Relaxed point defects in CaBi4O9 (P2/c)

Each is one defect in a periodic cell, named by the atoms that it adds and removes. Nearby atoms may have rearranged, and its site needn't be the most stable one. Unless it was free, the lattice is the bulk crystal's, which may come from another functional.

One interstitial Bi atom (Bi17Ca4O36, charge +4, atomic moments summing to 0.9 μB), relaxed in r2SCAN:
57
Lattice="8.2485 -5.7123 0.019 -8.2485 -5.7123 -0.019 -0.9 -5.7123 -8.7428" pbc="T T T"
O -3.468 -11.704 -8.652
O 4.762 -11.664 -8.387
O -3.778 -8.583 -8.366
Bi 0.386 -15.403 -8.283
Bi 0.253 -9.807 -8.25
O -3.647 -14.251 -8.065
Bi -5.574 -13.008 -7.756
O -0.95 -13.632 -7.706
O -1.022 -8.052 -7.559
Bi 2.993 -12.783 -7.544
O -0.667 -5.286 -7.181
O -0.979 -10.898 -6.974
Bi -2.736 -12.423 -6.56
Ca -2.735 -9.407 -6.562
O 1.395 -8.957 -6.632
Ca 5.516 -10.218 -6.547
O -6.864 -8.953 -6.496
O -4.493 -10.896 -6.151
O 3.451 -10.997 -5.929
O -4.448 -8.048 -5.567
Bi -0.21 -7.073 -5.563
Bi 0.105 -13.006 -5.369
O 3.726 -7.92 -5.396
O 6.423 -8.538 -5.047
Bi -5.723 -9.805 -4.875
Bi 2.394 -9.695 -4.824
O -1.693 -8.575 -4.764
O -1.977 -5.944 -4.719
O -2.016 -11.712 -4.482
O 1.236 -5.533 -4.056
O 1.132 -11.249 -4.039
O -7.266 -8.538 -3.87
O 0.898 -8.531 -3.936
Bi -3.268 -7.423 -3.903
Bi 4.979 -7.593 -3.67
Bi -0.631 -10.111 -3.197
O -4.623 -9.147 -3.217
O 3.552 -9.142 -3.09
Bi -0.552 -4.439 -3.105
O -4.294 -6.22 -2.648
O 3.946 -6.291 -2.499
O -2.392 -8.466 -2.202
O 6.064 -8.48 -2.159
Ca 1.839 -7.204 -2.183
Ca -6.407 -7.092 -2.203
O -0.266 -6.288 -1.861
O -0.275 -11.946 -1.742
O 0.129 -9.139 -1.268
Bi 4.233 -4.435 -1.263
Bi -3.939 -4.398 -1.184
O 0.054 -3.442 -1.166
Bi -1.301 -7.592 -0.692
O 2.696 -2.825 -0.515
Bi -1.298 -1.718 -0.483
O 2.787 -8.531 -0.43
O -5.696 -5.533 -0.346
O 2.447 -5.534 -0.306

One interstitial Bi atom (Bi17Ca4O36, charge -2, atomic moments summing to 0.9 μB), loosely relaxed in r2SCAN:
57
Lattice="8.2485 -5.7123 0.019 -8.2485 -5.7123 -0.019 -0.9 -5.7123 -8.7428" pbc="T T T"
O -3.869 -11.774 -8.68
Bi 0.212 -10.039 -8.477
Bi 0.379 -15.498 -8.334
O 4.764 -11.547 -8.31
O -3.698 -8.433 -8.317
O -3.979 -14.485 -8.165
Bi 2.604 -7.452 -7.752
O -0.859 -5.544 -7.601
Bi 3.05 -12.699 -7.548
O -1.006 -8.128 -7.517
O -0.973 -14.122 -7.416
O -1.283 -11.063 -7.164
Bi -2.866 -12.348 -6.649
Ca 5.569 -10.085 -6.579
Ca -2.713 -9.368 -6.579
O 1.514 -9.232 -6.618
O -7.003 -9.354 -6.407
O -4.392 -10.919 -6.22
O 3.69 -11.089 -5.684
O -4.4 -8.061 -5.62
Bi -0.172 -7.095 -5.608
Bi 0.032 -13.312 -5.518
O 3.782 -8.066 -5.436
O -1.666 -8.512 -4.856
O -1.885 -5.894 -4.862
Bi 2.452 -9.718 -4.803
O 6.485 -8.683 -4.792
Bi -5.637 -10.031 -4.681
O -2.014 -11.728 -4.571
O 1.15 -11.179 -4.012
O 0.915 -8.448 -3.967
Bi -3.302 -7.25 -4.034
O 0.943 -5.603 -3.975
O -7.367 -8.603 -3.82
Bi 4.95 -7.468 -3.712
Bi -0.572 -9.997 -3.203
O 3.662 -5.949 -3.156
O -4.618 -8.806 -3.15
O 3.486 -8.956 -3.029
Bi -0.607 -4.335 -2.989
O -4.341 -5.972 -2.836
O -2.168 -8.007 -2.409
Ca -6.397 -7.072 -2.297
Ca 1.92 -7.147 -2.171
O 5.854 -7.985 -1.987
O -0.204 -11.733 -1.713
O 0.349 -9.009 -1.358
O 0.164 -5.81 -1.414
Bi 4.424 -4.242 -1.269
O 0.055 -3.054 -1.274
Bi -3.907 -4.341 -1.16
Bi -1.167 -7.375 -0.674
O 2.805 -2.816 -0.688
O 2.943 -5.633 -0.47
O -5.702 -5.509 -0.502
Bi -1.141 -1.488 -0.35
O 2.827 -8.508 -0.301

One interstitial O atom (Bi16Ca4O37, charge +2), loosely relaxed in r2SCAN:
57
Lattice="8.2485 -5.7123 0.019 -8.2485 -5.7123 -0.019 -0.9 -5.7123 -8.7428" pbc="T T T"
O -3.515 -11.692 -8.38
Bi 0.4 -15.404 -8.346
O 4.665 -11.863 -8.319
Bi 0.419 -9.716 -8.319
O -3.607 -8.857 -8.308
O -3.669 -14.389 -8.248
Bi 3.158 -13.247 -7.582
O -1.011 -13.861 -7.535
Bi -5.19 -12.882 -7.508
O -1.025 -8.147 -7.544
O -0.704 -11.06 -7.28
O -0.633 -5.258 -7.151
O 2.452 -11.352 -6.822
O -6.688 -8.881 -6.691
Ca -2.679 -10.116 -6.535
Ca 5.567 -10.005 -6.538
O 1.377 -8.934 -6.532
O -4.771 -11.002 -5.971
O 3.451 -11.021 -5.816
Bi -0.241 -12.755 -5.664
O -4.423 -8.098 -5.64
Bi -0.291 -7.098 -5.643
O 3.788 -8.158 -5.546
O -1.782 -8.659 -4.854
O -1.947 -11.638 -4.771
Bi -5.845 -9.745 -4.806
O 6.476 -8.614 -4.844
O -2.037 -5.945 -4.813
Bi 2.287 -9.57 -4.708
O 1.056 -11.106 -3.991
O -7.337 -8.475 -3.976
O 1.061 -5.459 -4.027
O 0.773 -8.385 -3.857
Bi -3.243 -7.428 -3.929
Bi 4.994 -7.379 -3.938
O -4.677 -8.966 -3.202
Bi -0.682 -9.968 -3.082
O 3.501 -8.952 -3.098
Bi -0.615 -4.258 -3.147
O -4.384 -6.1 -2.886
O 3.848 -6.036 -2.941
O -2.289 -8.192 -2.169
O 5.968 -8.13 -2.174
Ca -6.418 -7.07 -2.221
Ca 1.805 -7.002 -2.202
O -0.296 -6.091 -1.627
O -0.163 -11.731 -1.436
Bi -3.863 -4.411 -1.381
Bi 4.273 -4.311 -1.261
O 0.183 -3.249 -1.252
O 0.243 -8.916 -1.25
O 2.485 -5.421 -0.586
O 2.939 -8.359 -0.456
O -5.633 -5.37 -0.487
O 2.832 -2.746 -0.461
Bi -1.232 -1.737 -0.47
Bi -1.284 -7.4 -0.433

One interstitial O atom (Bi16Ca4O37, charge +4), loosely relaxed in r2SCAN:
57
Lattice="8.2485 -5.7123 0.019 -8.2485 -5.7123 -0.019 -0.9 -5.7123 -8.7428" pbc="T T T"
Bi 0.428 -15.361 -8.352
O -3.596 -11.618 -8.388
O 5.013 -11.714 -8.283
O -3.656 -8.705 -8.345
Bi 0.481 -9.754 -8.198
O -3.824 -14.256 -7.995
Bi -5.547 -12.481 -7.629
O -1.055 -13.851 -7.503
Bi 3.178 -12.772 -7.542
O -1 -8.261 -7.405
O -0.607 -11.231 -7.144
O -0.179 -5.34 -7.004
Ca -2.745 -10.052 -6.556
O 4.921 -8.324 -6.623
O 1.283 -14.222 -6.549
Ca 5.856 -10.424 -6.476
O 1.355 -9.033 -6.38
O -4.962 -10.796 -6.155
O 3.593 -10.953 -6.122
O 3.837 -7.957 -5.721
Bi -0.3 -12.905 -5.648
O -4.402 -8.096 -5.615
Bi -0.187 -7.403 -5.455
Bi -5.945 -9.564 -4.881
O -1.929 -11.706 -4.823
O 6.537 -8.683 -4.812
Bi 2.444 -10.03 -4.743
O -1.8 -8.745 -4.674
O -1.891 -6.043 -4.633
O 0.806 -11.415 -4.391
O -7.49 -8.363 -3.995
Bi -3.338 -7.374 -3.919
Bi 5.065 -7.418 -3.865
O 1.172 -5.371 -3.935
O 0.942 -8.809 -3.734
O 3.585 -8.867 -3.299
O -4.695 -5.898 -3.274
O -4.804 -8.924 -3.164
Bi -0.687 -10.169 -3.064
Bi -0.597 -4.372 -3.059
O 3.985 -6.045 -2.816
O 6.045 -8.167 -2.16
Ca -6.388 -7.156 -2.189
Ca 1.902 -7.061 -2.244
O -2.612 -7.989 -1.979
O -0.174 -6.152 -1.615
O -0.066 -11.857 -1.494
Bi 4.244 -4.271 -1.325
Bi -3.853 -4.177 -1.314
O -0.051 -9.033 -1.121
O 0.202 -3.363 -1.134
O 2.826 -8.485 -0.548
O -5.566 -5.417 -0.463
Bi -1.309 -7.317 -0.413
O 2.602 -5.458 -0.419
O 2.822 -2.737 -0.406
Bi -1.167 -1.784 -0.418

One interstitial O atom (Bi16Ca4O37, charge -2), loosely relaxed in r2SCAN:
57
Lattice="8.2485 -5.7123 0.019 -8.2485 -5.7123 -0.019 -0.9 -5.7123 -8.7428" pbc="T T T"
O 4.682 -11.669 -8.491
O -3.68 -14.424 -8.299
O -3.351 -11.667 -8.292
Bi 0.446 -9.671 -8.289
O -3.67 -8.668 -8.276
Bi 0.444 -15.57 -8.168
O -1.036 -8.125 -7.57
O -1.01 -13.868 -7.477
Bi 3.022 -12.87 -7.543
O -1.051 -5.392 -7.463
Bi -5.179 -12.676 -7.376
O -0.55 -10.95 -7.062
O -6.858 -11.209 -6.578
Ca -2.635 -10.018 -6.58
O 1.388 -8.792 -6.558
O -6.863 -8.706 -6.575
Ca 5.404 -10.016 -6.532
O 3.322 -10.955 -6.047
Bi -0.297 -6.955 -5.762
O -4.421 -11.114 -5.655
O -4.463 -8.162 -5.659
Bi -0.247 -12.869 -5.57
O 3.81 -8.131 -5.547
Bi -5.918 -9.859 -4.965
Bi 2.326 -9.672 -4.825
O -1.795 -8.712 -4.834
O 6.442 -8.664 -4.84
O -2.125 -5.953 -4.84
O -1.906 -11.667 -4.62
O 1.089 -11.16 -3.985
O -7.414 -8.56 -3.957
Bi -3.299 -7.505 -3.993
O 0.881 -8.456 -3.867
Bi 4.981 -7.393 -3.909
O 1.156 -5.485 -3.782
O -4.753 -9.061 -3.258
O 3.533 -9.035 -3.167
Bi -0.621 -9.973 -3.1
Bi -0.598 -4.338 -3.048
O -4.392 -6.171 -2.911
O 3.904 -6.218 -2.661
Ca -6.413 -7.135 -2.279
O -2.289 -8.176 -2.195
O 5.959 -8.24 -2.179
Ca 1.835 -7.136 -2.112
O -0.233 -11.929 -1.706
O -0.185 -6.17 -1.483
Bi -3.98 -4.338 -1.344
Bi 4.294 -4.261 -1.273
O 0.139 -3.324 -1.205
O 0.178 -9.06 -1.131
O -5.734 -5.484 -0.61
O 2.791 -2.743 -0.505
Bi -1.313 -1.686 -0.468
O 2.839 -8.558 -0.433
Bi -1.276 -7.505 -0.398
O 2.583 -5.447 -0.385

One interstitial O atom (Bi16Ca4O37, charge -4), loosely relaxed in r2SCAN:
57
Lattice="8.2485 -5.7123 0.019 -8.2485 -5.7123 -0.019 -0.9 -5.7123 -8.7428" pbc="T T T"
O -3.627 -14.471 -8.379
O 4.737 -11.709 -8.362
O -3.419 -11.647 -8.436
Bi 0.378 -9.725 -8.304
O -3.661 -8.729 -8.307
Bi 0.504 -15.56 -8.167
O -1.039 -8.124 -7.581
Bi 3.062 -12.916 -7.464
O -1.089 -13.866 -7.422
Bi -5.114 -12.765 -7.397
O -0.959 -5.324 -7.341
O -0.632 -10.995 -7.083
O -6.691 -11.3 -6.7
Ca 5.4 -10.043 -6.56
O 1.371 -8.941 -6.563
O -6.923 -8.738 -6.566
Ca -2.643 -9.999 -6.548
O 3.347 -11.089 -5.962
O -4.14 -11.558 -5.702
O -4.265 -8.2 -5.709
Bi -0.216 -6.94 -5.731
O 3.806 -8.362 -5.612
Bi -0.238 -12.949 -5.496
Bi -5.883 -10.048 -4.884
O -2.066 -5.939 -4.879
Bi 2.341 -9.746 -4.803
O -1.757 -8.724 -4.784
O 6.356 -8.616 -4.833
O -1.771 -11.636 -4.41
Bi 4.86 -7.228 -4.069
Bi -3.267 -7.444 -3.999
O 1.083 -11.183 -3.929
O -7.562 -8.56 -3.857
O 0.886 -8.487 -3.89
O 0.782 -5.62 -3.896
O 3.467 -8.905 -3.163
Bi -0.631 -9.964 -3.07
O -4.689 -8.8 -3.108
Bi -0.732 -4.312 -3.077
O -4.384 -6.014 -3.035
O 3.642 -6.022 -2.929
Ca -6.393 -7.117 -2.301
O -2.165 -8.027 -2.215
O 5.772 -8.002 -2.178
Ca 1.795 -7.149 -2.124
O -0.184 -11.879 -1.578
Bi -3.971 -4.26 -1.399
O -0.074 -6.073 -1.319
Bi 4.267 -4.203 -1.293
O 0.073 -3.333 -1.216
O 0.234 -9.003 -1.1
O -5.742 -5.418 -0.727
O 2.733 -2.774 -0.512
Bi -1.328 -1.706 -0.48
O 2.866 -8.514 -0.432
Bi -1.224 -7.454 -0.375
O 2.608 -5.439 -0.38

One interstitial O atom (Bi16Ca4O37, charge +1, atomic moments summing to 0.9 μB), loosely relaxed in r2SCAN:
57
Lattice="8.2485 -5.7123 0.019 -8.2485 -5.7123 -0.019 -0.9 -5.7123 -8.7428" pbc="T T T"
Bi 0.39 -15.463 -8.362
O -3.494 -11.682 -8.377
O 4.748 -11.793 -8.348
Bi 0.442 -9.713 -8.296
O -3.599 -8.81 -8.343
O -3.673 -14.373 -8.247
Bi 3.088 -13.154 -7.651
O -0.996 -13.855 -7.555
Bi -5.183 -12.836 -7.494
O -1.008 -8.147 -7.545
O -0.685 -11.042 -7.253
O -0.688 -5.31 -7.202
O 2.502 -11.153 -6.829
O -6.776 -8.978 -6.674
Ca -2.687 -10.093 -6.571
Ca 5.568 -10.015 -6.567
O 1.34 -8.863 -6.491
O -4.733 -11.004 -5.932
O 3.477 -10.925 -5.787
Bi -0.219 -12.79 -5.686
O -4.488 -8.072 -5.621
Bi -0.32 -7.097 -5.637
O 3.794 -8.118 -5.543
O -1.8 -8.661 -4.869
O 6.5 -8.633 -4.869
O -1.933 -11.657 -4.81
Bi -5.852 -9.713 -4.838
O -2.073 -5.947 -4.812
Bi 2.277 -9.527 -4.688
O 1.059 -11.086 -3.99
O -7.347 -8.456 -3.958
O 1.096 -5.443 -4.012
Bi -3.284 -7.438 -3.947
Bi 5.025 -7.387 -3.944
O 0.754 -8.373 -3.814
O -4.695 -8.996 -3.184
Bi -0.694 -10.001 -3.089
O 3.544 -8.945 -3.116
Bi -0.6 -4.247 -3.134
O -4.404 -6.106 -2.883
O 3.915 -6.084 -2.856
O -2.315 -8.18 -2.18
O 6.027 -8.152 -2.206
Ca -6.402 -7.107 -2.21
Ca 1.822 -7 -2.191
O -0.269 -6.109 -1.61
O -0.133 -11.773 -1.49
Bi -3.896 -4.406 -1.355
O 0.15 -8.989 -1.232
Bi 4.298 -4.318 -1.249
O 0.206 -3.265 -1.236
O 2.836 -8.502 -0.541
O 2.511 -5.448 -0.548
Bi -1.228 -1.726 -0.465
Bi -1.289 -7.416 -0.443
O -5.622 -5.467 -0.439
O 2.847 -2.764 -0.437

One interstitial O atom (Bi16Ca4O37, charge +5, atomic moments summing to 0.9 μB), loosely relaxed in r2SCAN:
57
Lattice="8.2485 -5.7123 0.019 -8.2485 -5.7123 -0.019 -0.9 -5.7123 -8.7428" pbc="T T T"
O -3.58 -11.621 -8.394
Bi 0.428 -15.341 -8.333
O 4.968 -11.726 -8.312
O -3.666 -8.713 -8.341
Bi 0.488 -9.757 -8.173
O -3.812 -14.269 -7.998
Bi -5.516 -12.489 -7.659
Bi 3.177 -12.805 -7.564
O -1.05 -13.836 -7.502
O -1.005 -8.252 -7.401
O -0.609 -11.215 -7.116
O -0.185 -5.297 -6.967
O 1.321 -14.139 -6.57
O 4.931 -8.299 -6.642
Ca 5.824 -10.424 -6.477
Ca -2.746 -10.058 -6.545
O 1.367 -8.994 -6.378
O 3.519 -11.004 -6.18
O -5.009 -10.801 -6.206
O 3.836 -7.988 -5.754
O -4.404 -8.114 -5.652
Bi -0.315 -12.888 -5.642
Bi -0.198 -7.391 -5.44
Bi -5.954 -9.565 -4.889
O -1.95 -11.702 -4.813
O 6.526 -8.68 -4.816
Bi 2.422 -10.049 -4.746
O -1.809 -8.744 -4.664
O -1.913 -6.034 -4.634
O 0.78 -11.422 -4.385
O -7.499 -8.369 -4.017
Bi -3.344 -7.38 -3.924
Bi 5.063 -7.426 -3.854
O 1.179 -5.375 -3.936
O 0.934 -8.815 -3.738
O 3.58 -8.875 -3.312
O -4.715 -5.899 -3.301
O -4.798 -8.927 -3.18
Bi -0.697 -10.164 -3.062
Bi -0.597 -4.379 -3.06
O 3.987 -6.056 -2.794
O 6.049 -8.184 -2.154
Ca -6.401 -7.163 -2.195
Ca 1.908 -7.075 -2.248
O -2.621 -7.981 -1.97
O -0.145 -6.141 -1.611
O -0.063 -11.844 -1.465
Bi 4.267 -4.285 -1.327
Bi -3.833 -4.182 -1.326
O -0.014 -9.013 -1.126
O 0.221 -3.371 -1.126
O 2.873 -8.463 -0.508
Bi -1.288 -7.313 -0.427
O -5.557 -5.4 -0.432
O 2.828 -2.745 -0.397
Bi -1.159 -1.796 -0.422
O 2.671 -5.489 -0.306

One interstitial O atom (Bi16Ca4O37, charge +3, atomic moments summing to 0.9 μB), loosely relaxed in r2SCAN:
57
Lattice="8.2485 -5.7123 0.019 -8.2485 -5.7123 -0.019 -0.9 -5.7123 -8.7428" pbc="T T T"
Bi 0.432 -15.393 -8.36
O -3.603 -11.627 -8.403
O 4.946 -11.713 -8.274
O -3.674 -8.699 -8.327
Bi 0.439 -9.739 -8.241
O -3.838 -14.254 -7.992
Bi -5.529 -12.498 -7.642
O -1.062 -13.908 -7.53
Bi 3.136 -12.817 -7.515
O -1.026 -8.243 -7.426
O -0.716 -11.193 -7.289
O -0.287 -5.403 -7.103
O -6.885 -8.737 -6.618
O 4.913 -8.309 -6.621
Ca 5.818 -10.418 -6.465
Ca -2.734 -10.047 -6.549
O 1.317 -9.072 -6.408
O 3.565 -10.963 -6.077
O -4.864 -10.909 -6.05
Bi -0.297 -12.899 -5.651
O 3.82 -7.983 -5.717
O -4.405 -8.109 -5.599
Bi -0.185 -7.359 -5.474
Bi -5.905 -9.624 -4.876
O -1.954 -11.671 -4.801
O 6.498 -8.677 -4.79
Bi 2.424 -9.969 -4.738
O -1.794 -8.724 -4.694
O -1.881 -6.036 -4.634
O 0.918 -11.336 -4.145
O -7.43 -8.415 -3.986
O 1.142 -5.41 -3.974
Bi -3.312 -7.39 -3.9
Bi 5.056 -7.383 -3.867
O 0.922 -8.675 -3.796
O 3.579 -8.86 -3.288
O -4.77 -8.95 -3.156
O -4.599 -5.922 -3.206
Bi -0.597 -4.337 -3.089
Bi -0.652 -10.116 -3.045
O 3.945 -6.049 -2.805
Ca -6.396 -7.123 -2.222
Ca 1.876 -7.067 -2.232
O 6.029 -8.127 -2.148
O -2.554 -8.022 -1.964
O -0.188 -6.122 -1.633
O -0.073 -11.822 -1.458
Bi 4.243 -4.291 -1.307
Bi -3.84 -4.169 -1.324
O 0.059 -8.978 -1.18
O 0.188 -3.313 -1.167
O 2.838 -8.489 -0.559
O -5.539 -5.426 -0.459
Bi -1.274 -7.302 -0.404
O 2.578 -5.45 -0.43
O 2.818 -2.727 -0.418
Bi -1.186 -1.753 -0.404

One interstitial O atom (Bi16Ca4O37, charge -1, atomic moments summing to 0.9 μB), loosely relaxed in r2SCAN:
57
Lattice="8.2485 -5.7123 0.019 -8.2485 -5.7123 -0.019 -0.9 -5.7123 -8.7428" pbc="T T T"
O 4.679 -11.675 -8.454
O -3.699 -14.403 -8.289
O -3.387 -11.673 -8.283
Bi 0.448 -9.684 -8.284
O -3.668 -8.667 -8.275
Bi 0.423 -15.562 -8.211
O -1.034 -8.135 -7.558
O -1.017 -13.876 -7.48
Bi 3.028 -12.882 -7.537
O -1.04 -5.401 -7.463
Bi -5.176 -12.693 -7.37
O -0.554 -10.973 -7.063
O -6.854 -11.186 -6.581
Ca -2.636 -10.021 -6.575
O 1.389 -8.796 -6.558
O -6.862 -8.746 -6.575
Ca 5.406 -10.021 -6.536
O 3.325 -10.978 -6.048
Bi -0.299 -6.973 -5.764
O -4.43 -11.123 -5.656
O -4.456 -8.169 -5.656
Bi -0.254 -12.88 -5.576
O 3.807 -8.14 -5.559
Bi -5.897 -9.853 -4.923
Bi 2.323 -9.686 -4.829
O -1.778 -8.69 -4.843
O 6.44 -8.662 -4.841
O -2.092 -5.958 -4.849
O -1.903 -11.672 -4.657
O 1.071 -11.172 -4.007
O -7.415 -8.55 -3.963
Bi -3.295 -7.494 -3.989
O 0.872 -8.456 -3.885
Bi 4.977 -7.393 -3.91
O 1.145 -5.481 -3.787
O -4.741 -9.048 -3.242
O 3.527 -9.029 -3.175
Bi -0.627 -9.974 -3.109
Bi -0.604 -4.328 -3.041
O -4.388 -6.152 -2.922
O 3.905 -6.205 -2.671
Ca -6.41 -7.127 -2.273
O -2.289 -8.174 -2.194
O 5.96 -8.231 -2.178
Ca 1.831 -7.128 -2.118
O -0.235 -11.916 -1.696
O -0.192 -6.151 -1.471
Bi -3.974 -4.328 -1.353
Bi 4.299 -4.263 -1.264
O 0.146 -3.318 -1.199
O 0.165 -9.048 -1.149
O -5.723 -5.479 -0.608
O 2.801 -2.741 -0.486
Bi -1.308 -1.686 -0.464
O 2.84 -8.549 -0.428
Bi -1.281 -7.495 -0.401
O 2.601 -5.458 -0.363

One interstitial O atom (Bi16Ca4O37, charge -3, atomic moments summing to 0.9 μB), loosely relaxed in r2SCAN:
57
Lattice="8.2485 -5.7123 0.019 -8.2485 -5.7123 -0.019 -0.9 -5.7123 -8.7428" pbc="T T T"
O -3.531 -11.684 -8.47
O -3.664 -14.446 -8.308
O 4.734 -11.71 -8.325
Bi 0.389 -9.678 -8.29
O -3.67 -8.729 -8.299
Bi 0.468 -15.531 -8.239
O -1.057 -8.121 -7.564
O -1.088 -13.853 -7.453
Bi 3.052 -12.936 -7.454
Bi -5.075 -12.849 -7.365
O -0.898 -5.3 -7.276
O -0.644 -10.981 -7.119
O -6.61 -11.438 -6.757
O -6.9 -8.86 -6.598
O 1.402 -8.932 -6.553
Ca 5.413 -10.078 -6.529
Ca -2.635 -9.979 -6.538
O 3.347 -11.112 -5.946
O -4.08 -11.601 -5.728
O -4.286 -8.218 -5.691
Bi -0.222 -6.973 -5.689
O 3.806 -8.387 -5.615
Bi -0.214 -12.956 -5.518
Bi -5.839 -10.058 -4.844
Bi 2.346 -9.776 -4.778
O -1.776 -8.712 -4.762
O 6.372 -8.611 -4.845
O -2.064 -5.942 -4.846
O -1.72 -11.659 -4.425
Bi 4.886 -7.229 -4.073
Bi -3.293 -7.434 -3.988
O 1.062 -11.206 -3.932
O -7.521 -8.57 -3.896
O 0.887 -8.509 -3.888
O 0.789 -5.622 -3.912
O 3.485 -8.887 -3.176
Bi -0.641 -9.989 -3.079
O -4.733 -8.816 -3.096
Bi -0.71 -4.295 -3.085
O -4.418 -6.007 -3.038
O 3.655 -5.995 -2.965
Ca -6.418 -7.12 -2.285
O -2.243 -8.054 -2.176
O 5.785 -7.992 -2.175
Ca 1.782 -7.116 -2.147
O -0.194 -11.84 -1.535
O -0.135 -6.049 -1.355
Bi -3.982 -4.242 -1.404
Bi 4.27 -4.187 -1.291
O 0.147 -3.275 -1.237
O 0.198 -8.973 -1.131
O -5.784 -5.366 -0.791
O 2.852 -8.472 -0.457
Bi -1.335 -1.698 -0.471
Bi -1.246 -7.442 -0.389
O 2.579 -5.376 -0.429
O 2.812 -2.68 -0.416

Ca in place of one Bi atom (Bi15Ca5O36, charge -1), loosely relaxed in r2SCAN:
56
Lattice="8.2485 -5.7123 0.019 -8.2485 -5.7123 -0.019 -0.9 -5.7123 -8.7428" pbc="T T T"
O -3.512 -11.644 -8.47
O 4.733 -11.688 -8.381
Bi 0.426 -15.448 -8.308
O -3.703 -14.351 -8.289
Bi 0.404 -9.705 -8.297
O -3.721 -8.674 -8.273
O -1.054 -13.842 -7.534
Bi 3.013 -12.897 -7.518
Bi -5.215 -12.779 -7.547
O -1.046 -8.123 -7.549
O -0.71 -11.012 -7.201
O -0.717 -5.27 -7.165
Ca -2.75 -10.049 -6.577
Ca 5.491 -10.044 -6.565
O -6.882 -8.955 -6.535
O 1.372 -8.943 -6.544
O -4.786 -10.994 -5.954
O 3.461 -11.002 -5.907
Bi -0.284 -7.124 -5.653
Bi -0.288 -12.864 -5.637
O -4.447 -8.129 -5.581
O 3.821 -8.112 -5.599
O -1.778 -8.656 -4.88
O -2.019 -11.719 -4.79
Bi -5.863 -9.695 -4.81
Bi 2.398 -9.683 -4.788
O 6.497 -8.69 -4.842
O -1.996 -5.965 -4.797
O 1.133 -5.456 -3.961
O 1.122 -11.149 -3.944
O -7.369 -8.463 -3.874
O 0.859 -8.459 -3.888
Bi 4.964 -7.479 -3.911
Bi -3.277 -7.411 -3.943
O -4.693 -9.005 -3.165
O 3.533 -8.975 -3.156
Bi -0.613 -9.996 -3.121
Bi -0.606 -4.293 -3.115
O -4.306 -6.111 -2.788
O 3.938 -6.139 -2.763
O 5.965 -8.302 -2.177
O -2.259 -8.196 -2.216
Ca 1.873 -7.112 -2.165
Ca -6.381 -7.024 -2.169
O -0.25 -11.871 -1.592
O -0.179 -6.143 -1.565
O 0.11 -9.047 -1.201
Ca -3.917 -4.305 -1.244
Bi 4.311 -4.297 -1.243
O 0.131 -3.313 -1.197
Bi -1.292 -7.428 -0.456
O 2.805 -2.758 -0.475
Bi -1.334 -1.742 -0.464
O 2.727 -8.409 -0.403
O 2.587 -5.444 -0.392
O -5.69 -5.521 -0.331

Ca in place of one Bi atom (Bi15Ca5O36, charge -3), loosely relaxed in r2SCAN:
56
Lattice="8.2485 -5.7123 0.019 -8.2485 -5.7123 -0.019 -0.9 -5.7123 -8.7428" pbc="T T T"
O -3.593 -11.644 -8.581
Bi 0.318 -9.943 -8.39
Bi 0.413 -15.482 -8.291
O -3.603 -14.348 -8.286
O 4.743 -11.695 -8.284
O -3.775 -8.672 -8.326
Bi -5.247 -12.905 -7.676
O -1.027 -13.926 -7.483
Bi 2.976 -12.876 -7.548
O -1.187 -8.166 -7.52
O -0.758 -5.339 -7.221
O -0.97 -11.265 -7.147
Ca -2.794 -10.002 -6.594
Ca 5.487 -10.063 -6.531
O -6.868 -9.065 -6.525
O 1.312 -8.98 -6.491
O -4.753 -11.044 -5.948
O 3.432 -11.008 -5.889
Bi -0.323 -12.772 -5.665
Bi -0.315 -7.197 -5.706
O 3.873 -8.17 -5.633
O -4.438 -8.138 -5.583
O -1.8 -8.682 -4.865
Bi -5.815 -9.747 -4.802
Bi 2.353 -9.662 -4.802
O 6.516 -8.678 -4.819
O -2.026 -5.976 -4.849
O -1.982 -11.707 -4.643
O 1.081 -11.11 -3.91
O -7.283 -8.483 -3.87
Bi 4.934 -7.467 -3.935
Bi -3.287 -7.387 -3.945
O 1.123 -5.45 -3.93
O 0.831 -8.415 -3.848
O -4.609 -9.027 -3.178
O 3.482 -8.955 -3.162
Bi -0.64 -9.938 -3.072
Bi -0.572 -4.19 -3.13
O 3.845 -6.086 -2.923
O -4.371 -6.091 -2.832
O 5.865 -8.225 -2.168
O -2.098 -7.961 -2.242
Ca 1.908 -7.107 -2.157
Ca -6.416 -7.052 -2.126
O -0.285 -11.751 -1.533
O 0.038 -5.973 -1.283
Ca -3.953 -4.308 -1.271
Bi 4.408 -4.308 -1.252
O 0.104 -3.075 -1.326
O 0.125 -8.97 -1.178
O 3.009 -2.763 -0.565
Bi -1.343 -1.712 -0.454
O 2.705 -8.451 -0.405
Bi -1.203 -7.335 -0.374
O 2.894 -5.605 -0.397
O -5.704 -5.56 -0.338
